Relaxed surfaces of Zr6CN5 (C2/m)

Miller indices refer to the conventional cell with roughly a = 5.7 Å, b = 9.8 Å, c = 5.7 Å, beta = 109.4°. A slab's termination, or an adsorbate's site, needn't be the most stable one. Unless it was free, the lattice is the bulk crystal's, which may come from another functional.

A (131) slab with H added as an adsorbate (4 C, 1 H, 20 N and 24 Zr atoms), relaxed in r2SCAN with the first 24 atoms held:
49
Lattice="7.2879 0 0 -2.9155 8.7425 0 0 0 21.9633" pbc="T T F"
C 3.642 3.645 6.217
N 2.172 0.715 6.286
N 6.554 2.164 6.252
N 0.732 5.112 6.285
N -2.189 6.576 6.292
N 2.204 8.014 6.27
Zr 7.277 0.012 6.4
Zr 4.358 1.476 6.394
Zr 1.47 2.92 6.388
Zr 5.819 4.35 6.395
Zr 2.925 5.804 6.39
Zr 0.003 7.283 6.385
N 7.284 0.006 8.48
N 4.378 1.463 8.494
N 1.452 2.916 8.478
N 5.828 4.365 8.495
N 2.915 5.825 8.483
C -0.001 7.284 8.506
Zr -0.729 2.185 8.64
Zr 3.636 3.648 8.64
Zr -2.174 6.563 8.647
Zr 2.172 8.001 8.649
Zr 2.197 0.71 8.651
Zr 0.723 5.122 8.651
Zr 0.011 0.029 10.826
Zr 4.364 1.46 10.829
Zr 1.457 2.878 10.826
Zr -1.446 4.349 10.814
Zr 2.918 5.826 10.826
Zr -0.015 7.32 10.83
N 2.183 0.724 10.96
C 6.554 2.184 10.954
N 3.647 3.647 10.981
N 0.732 5.11 10.963
N -2.184 6.557 10.985
N 2.182 8.01 10.97
N -0.001 0.007 13.134
Zr -0.728 2.185 13.081
N 1.459 2.91 13.125
Zr 3.631 3.664 13.084
Zr 0.737 5.118 13.062
Zr 5.089 6.554 13.083
Zr 2.196 7.994 13.076
N 4.365 1.457 13.155
N 5.828 4.359 13.17
C 2.914 5.826 13.228
N 0.004 7.299 13.17
Zr 2.202 0.715 13.285
H 2.13 0.764 15.224

A (131) slab with H added as an adsorbate (4 C, 1 H, 20 N and 24 Zr atoms), relaxed in r2SCAN with the first 24 atoms held:
49
Lattice="7.2879 0 0 -2.9155 8.7425 0 0 0 21.9633" pbc="T T F"
C 3.642 3.645 6.217
N 2.172 0.715 6.286
N 6.554 2.164 6.252
N 0.732 5.112 6.285
N -2.189 6.576 6.292
N 2.204 8.014 6.27
Zr 7.277 0.012 6.4
Zr 4.358 1.476 6.394
Zr 1.47 2.92 6.388
Zr 5.819 4.35 6.395
Zr 2.925 5.804 6.39
Zr 0.003 7.283 6.385
N 7.284 0.006 8.48
N 4.378 1.463 8.494
N 1.452 2.916 8.478
N 5.828 4.365 8.495
N 2.915 5.825 8.483
C -0.001 7.284 8.506
Zr -0.729 2.185 8.64
Zr 3.636 3.648 8.64
Zr -2.174 6.563 8.647
Zr 2.172 8.001 8.649
Zr 2.197 0.71 8.651
Zr 0.723 5.122 8.651
Zr 0.01 0.002 10.813
Zr 4.386 1.473 10.806
Zr 1.423 2.946 10.817
Zr -1.452 4.361 10.83
Zr 2.923 5.829 10.845
Zr 0.002 7.273 10.831
C 6.557 2.181 10.943
N 2.192 0.734 10.968
N 3.632 3.649 10.977
N 0.733 5.116 11.02
N -2.184 6.558 11.037
N 2.194 8.011 10.965
N 5.768 4.281 13.039
Zr 2.197 0.724 13.051
Zr 6.552 2.199 13.066
Zr 3.612 3.664 13.077
N 0.059 7.408 13.063
Zr 2.222 8.012 13.069
N 0.039 0.008 13.18
N 4.355 1.465 13.187
N 1.435 2.911 13.171
Zr 0.683 5.172 13.216
Zr -2.139 6.509 13.206
C 2.917 5.834 13.269
H -0.687 5.813 14.763

A (131) slab with H added as an adsorbate (4 C, 1 H, 20 N and 24 Zr atoms), relaxed in HSE06+D4 with the first 24 atoms held:
49
Lattice="7.2879 0 0 -2.9155 8.7425 0 0 0 21.9633" pbc="T T F"
C 3.642 3.645 6.217
N 2.172 0.715 6.286
N 6.554 2.164 6.252
N 0.732 5.112 6.285
N -2.189 6.576 6.292
N 2.204 8.014 6.27
Zr 7.277 0.012 6.4
Zr 4.358 1.476 6.394
Zr 1.47 2.92 6.388
Zr 5.819 4.35 6.395
Zr 2.925 5.804 6.39
Zr 0.003 7.283 6.385
N 7.284 0.006 8.48
N 4.378 1.463 8.494
N 1.452 2.916 8.478
N 5.828 4.365 8.495
N 2.915 5.825 8.483
C -0.001 7.284 8.506
Zr -0.729 2.185 8.64
Zr 3.636 3.648 8.64
Zr -2.174 6.563 8.647
Zr 2.172 8.001 8.649
Zr 2.197 0.71 8.651
Zr 0.723 5.122 8.651
Zr 0.003 0.032 10.798
Zr 4.365 1.465 10.805
Zr 1.458 2.873 10.802
Zr -1.446 4.343 10.791
Zr 2.921 5.822 10.795
Zr -0.015 7.323 10.803
N 2.18 0.725 10.927
C 6.556 2.184 10.917
N 3.644 3.646 10.939
N 0.732 5.108 10.925
N -2.185 6.557 10.939
N 2.18 8.01 10.93
Zr 6.557 2.186 13.03
Zr 3.63 3.669 13.026
Zr 0.737 5.121 13.008
Zr 5.086 6.551 13.022
Zr 2.198 7.988 13.02
N -0.001 0.008 13.083
N 4.368 1.456 13.1
N 1.455 2.912 13.07
N 5.831 4.358 13.12
N 0.004 7.296 13.118
Zr 2.206 0.713 13.217
C 2.912 5.826 13.176
H 2.136 0.776 15.151

A (131) slab with O added as an adsorbate (4 C, 20 N, 1 O and 24 Zr atoms), relaxed in r2SCAN with the first 24 atoms held:
49
Lattice="7.2879 0 0 -2.9155 8.7425 0 0 0 21.9633" pbc="T T F"
C 3.642 3.645 6.217
N 2.172 0.715 6.286
N 6.554 2.164 6.252
N 0.732 5.112 6.285
N -2.189 6.576 6.292
N 2.204 8.014 6.27
Zr 7.277 0.012 6.4
Zr 4.358 1.476 6.394
Zr 1.47 2.92 6.388
Zr 5.819 4.35 6.395
Zr 2.925 5.804 6.39
Zr 0.003 7.283 6.385
N 7.284 0.006 8.48
N 4.378 1.463 8.494
N 1.452 2.916 8.478
N 5.828 4.365 8.495
N 2.915 5.825 8.483
C -0.001 7.284 8.506
Zr -0.729 2.185 8.64
Zr 3.636 3.648 8.64
Zr -2.174 6.563 8.647
Zr 2.172 8.001 8.649
Zr 2.197 0.71 8.651
Zr 0.723 5.122 8.651
Zr 0.022 0.035 10.84
Zr 4.355 1.454 10.848
Zr 1.463 2.861 10.841
Zr -1.441 4.349 10.821
Zr 2.911 5.827 10.831
Zr -0.024 7.341 10.842
N 2.178 0.726 10.928
C 6.554 2.184 10.962
N 3.648 3.647 10.992
N 0.731 5.11 10.979
N -2.187 6.559 10.994
N 2.177 8.011 10.988
N 4.4 1.469 13.141
Zr 6.559 2.181 13.094
N 1.459 2.94 13.121
Zr 3.632 3.656 13.094
Zr 0.735 5.113 13.083
Zr 5.091 6.561 13.092
Zr 2.187 8 13.097
N 4.341 8.739 13.129
N 5.828 4.366 13.163
C 2.911 5.829 13.218
N 0.01 7.268 13.161
Zr 2.19 0.728 13.622
O 2.157 0.764 15.4

A (131) slab with O added as an adsorbate (4 C, 20 N, 1 O and 24 Zr atoms), relaxed in r2SCAN with the first 24 atoms held:
49
Lattice="7.2879 0 0 -2.9155 8.7425 0 0 0 21.9633" pbc="T T F"
C 3.642 3.645 6.217
N 2.172 0.715 6.286
N 6.554 2.164 6.252
N 0.732 5.112 6.285
N -2.189 6.576 6.292
N 2.204 8.014 6.27
Zr 7.277 0.012 6.4
Zr 4.358 1.476 6.394
Zr 1.47 2.92 6.388
Zr 5.819 4.35 6.395
Zr 2.925 5.804 6.39
Zr 0.003 7.283 6.385
N 7.284 0.006 8.48
N 4.378 1.463 8.494
N 1.452 2.916 8.478
N 5.828 4.365 8.495
N 2.915 5.825 8.483
C -0.001 7.284 8.506
Zr -0.729 2.185 8.64
Zr 3.636 3.648 8.64
Zr -2.174 6.563 8.647
Zr 2.172 8.001 8.649
Zr 2.197 0.71 8.651
Zr 0.723 5.122 8.651
Zr 0.019 0.021 10.829
Zr 4.351 1.456 10.829
Zr 1.453 2.866 10.835
Zr -1.452 4.387 10.835
Zr 2.971 5.838 10.843
Zr -0.044 7.294 10.835
C 6.539 2.196 10.944
N 2.179 8.007 10.942
N 2.185 0.717 11.04
N 3.644 3.647 11.007
N 0.756 5.097 10.964
N -2.182 6.561 11.048
N 7.147 0.072 12.98
N 0.15 7.199 12.994
Zr 2.188 7.996 13.048
Zr 6.537 2.184 13.067
Zr 3.644 3.657 13.108
Zr 0.758 5.103 13.063
N 4.335 1.437 13.211
N 1.453 2.864 13.184
N -1.455 4.392 13.198
C 2.942 5.833 13.254
Zr -2.142 6.665 13.339
Zr 2.129 0.614 13.355
O -1.428 8.068 14.738

A (131) slab (4 C, 20 N and 24 Zr atoms), relaxed in r2SCAN with the first 24 atoms held:
48
Lattice="7.2879 0 0 -2.9155 8.7425 0 0 0 21.9633" pbc="T T F"
C 3.642 3.645 6.217
N 2.172 0.715 6.286
N 6.554 2.164 6.252
N 0.732 5.112 6.285
N -2.189 6.576 6.292
N 2.204 8.014 6.27
Zr 7.277 0.012 6.4
Zr 4.358 1.476 6.394
Zr 1.47 2.92 6.388
Zr 5.819 4.35 6.395
Zr 2.925 5.804 6.39
Zr 0.003 7.283 6.385
N 7.284 0.006 8.48
N 4.378 1.463 8.494
N 1.452 2.916 8.478
N 5.828 4.365 8.495
N 2.915 5.825 8.483
C -0.001 7.284 8.506
Zr -0.729 2.185 8.64
Zr 3.636 3.648 8.64
Zr -2.174 6.563 8.647
Zr 2.172 8.001 8.649
Zr 2.197 0.71 8.651
Zr 0.723 5.122 8.651
Zr 7.277 0.02 10.805
Zr 4.387 1.471 10.806
Zr 1.442 2.913 10.808
Zr -1.451 4.354 10.805
Zr 2.921 5.827 10.818
Zr -0.001 7.286 10.819
C -0.73 2.19 10.948
N 2.19 0.724 10.967
N 3.643 3.648 10.969
N 0.73 5.109 10.956
N -2.182 6.558 10.973
N 2.179 8.011 10.955
Zr 2.195 0.722 13.053
Zr 6.555 2.189 13.071
Zr 3.634 3.669 13.065
Zr 0.741 5.12 13.06
Zr 5.088 6.555 13.066
Zr 2.199 7.998 13.058
N 0.015 0.016 13.17
N 4.353 1.46 13.19
N 1.46 2.897 13.169
N 5.826 4.363 13.174
C 2.916 5.827 13.239
N 0.003 7.31 13.206

A (131) slab with O added as an adsorbate (4 C, 20 N, 1 O and 24 Zr atoms), relaxed in HSE06+D4 with the first 24 atoms held:
49
Lattice="7.2879 0 0 -2.9155 8.7425 0 0 0 21.9633" pbc="T T F"
C 3.642 3.645 6.217
N 2.172 0.715 6.286
N 6.554 2.164 6.252
N 0.732 5.112 6.285
N -2.189 6.576 6.292
N 2.204 8.014 6.27
Zr 7.277 0.012 6.4
Zr 4.358 1.476 6.394
Zr 1.47 2.92 6.388
Zr 5.819 4.35 6.395
Zr 2.925 5.804 6.39
Zr 0.003 7.283 6.385
N 7.284 0.006 8.48
N 4.378 1.463 8.494
N 1.452 2.916 8.478
N 5.828 4.365 8.495
N 2.915 5.825 8.483
C -0.001 7.284 8.506
Zr -0.729 2.185 8.64
Zr 3.636 3.648 8.64
Zr -2.174 6.563 8.647
Zr 2.172 8.001 8.649
Zr 2.197 0.71 8.651
Zr 0.723 5.122 8.651
Zr 0.014 0.037 10.813
Zr 4.356 1.456 10.822
Zr 1.464 2.852 10.817
Zr -1.445 4.341 10.794
Zr 2.914 5.825 10.8
Zr -0.025 7.346 10.815
N 2.176 0.724 10.906
C 6.556 2.183 10.926
N 3.644 3.648 10.947
N 0.73 5.109 10.935
N -2.186 6.557 10.947
N 2.176 8.008 10.947
Zr 6.554 2.181 13.041
Zr 3.633 3.662 13.034
Zr 0.735 5.113 13.023
Zr 5.088 6.554 13.029
Zr 2.191 7.993 13.038
N 4.407 1.47 13.087
N 1.456 2.946 13.065
N 5.83 4.361 13.112
N 0.012 7.257 13.103
N 4.335 8.733 13.075
C 2.911 5.825 13.165
Zr 2.193 0.724 13.538
O 2.166 0.748 15.305
